Relaxed surfaces of W3N10Mg4Mo2H2 (P63/mmc)

Miller indices refer to the conventional cell with roughly a = 2.9 Å, c = 53.0 Å. A slab's termination, or an adsorbate's site, needn't be the most stable one. Unless it was free, the lattice is the bulk crystal's, which may come from another functional.

A (0001) slab (4 H, 8 Mg, 4 Mo, 20 N and 6 W atoms), relaxed in r2SCAN+rVV10:
42
Lattice="2.908 0 0 -1.454 2.5184 0 0 0 66.7051" pbc="T T F"
H 0 1.679 7.379
N 0 1.679 8.392
W 1.454 0.839 9.613
N 0 1.679 10.904
Mg 0 0 12.242
N 1.454 0.839 13.577
Mo 0 1.679 14.865
N 1.454 0.839 16.154
Mg 0 0 17.489
N 0 1.679 18.827
W 1.454 0.839 20.124
N 0 1.679 21.42
Mg 0 0 22.758
N 1.454 0.839 24.093
Mo 0 1.679 25.382
N 1.454 0.839 26.671
Mg 0 0 28.006
N 0 1.679 29.343
W 1.454 0.839 30.634
N 0 1.679 31.857
H 0 1.679 32.87
H 1.454 0.839 33.835
N 1.454 0.839 34.848
W 0 1.679 36.071
N 1.454 0.839 37.362
Mg 0 0 38.699
N 0 1.679 40.034
Mo 1.454 0.839 41.323
N 0 1.679 42.612
Mg 0 0 43.947
N 1.454 0.839 45.285
W 0 1.679 46.582
N 1.454 0.839 47.878
Mg 0 0 49.216
N 0 1.679 50.551
Mo 1.454 0.839 51.84
N 0 1.679 53.128
Mg 0 0 54.464
N 1.454 0.839 55.801
W 0 1.679 57.092
N 1.454 0.839 58.313
H 1.454 0.839 59.326

A (0001) slab (8 H, 16 Mg, 8 Mo, 40 N and 12 W atoms), relaxed in r2SCAN+rVV10 with the first 44 atoms held:
84
Lattice="2.908 0 0 -1.454 2.5184 0 0 0 119.6396" pbc="T T F"
H 0 1.679 32.868
H 1.454 0.839 33.837
N 1.454 0.839 34.85
W 0 1.679 36.073
N 1.454 0.839 37.364
Mg 0 0 38.702
N 0 1.679 40.037
Mo 1.454 0.839 41.326
N 0 1.679 42.615
Mg 0 0 43.951
N 1.454 0.839 45.29
W 0 1.679 46.586
N 1.454 0.839 47.883
Mg 0 0 49.222
N 0 1.679 50.557
Mo 1.454 0.839 51.846
N 0 1.679 53.135
Mg 0 0 54.47
N 1.454 0.839 55.808
W 0 1.679 57.1
N 1.454 0.839 58.322
H 1.454 0.839 59.335
H 0 1.679 60.304
N 0 1.679 61.317
W 1.454 0.839 62.54
N 0 1.679 63.832
Mg 0 0 65.169
N 1.454 0.839 66.505
Mo 0 1.679 67.793
N 1.454 0.839 69.082
Mg 0 0 70.418
N 0 1.679 71.757
W 1.454 0.839 73.053
N 0 1.679 74.35
Mg 0 0 75.689
N 1.454 0.839 77.025
Mo 0 1.679 78.313
N 1.454 0.839 79.602
Mg 0 0 80.938
N 0 1.679 82.275
W 1.454 0.839 83.567
N 0 1.679 84.79
H 0 1.679 85.802
H 1.454 0.839 86.772
H 0 1.679 7.367
N 0 1.679 8.38
W 1.454 0.839 9.601
N 0 1.679 10.893
Mg 0 0 12.231
N 1.454 0.839 13.567
Mo 0 1.679 14.856
N 1.454 0.839 16.145
Mg 0 0 17.481
N 0 1.679 18.821
W 1.454 0.839 20.117
N 0 1.679 21.414
Mg 0 0 22.753
N 1.454 0.839 24.089
Mo 0 1.679 25.378
N 1.454 0.839 26.667
Mg 0 0 28.003
N 0 1.679 29.341
W 1.454 0.839 30.632
N 0 1.679 31.855
N 1.454 0.839 87.785
W 0 1.679 89.007
N 1.454 0.839 90.299
Mg 0 0 91.637
N 0 1.679 92.973
Mo 1.454 0.839 94.262
N 0 1.679 95.551
Mg 0 0 96.886
N 1.454 0.839 98.226
W 0 1.679 99.522
N 1.454 0.839 100.819
Mg 0 0 102.158
N 0 1.679 103.495
Mo 1.454 0.839 104.783
N 0 1.679 106.072
Mg 0 0 107.409
N 1.454 0.839 108.747
W 0 1.679 110.039
N 1.454 0.839 111.26
H 1.454 0.839 112.272
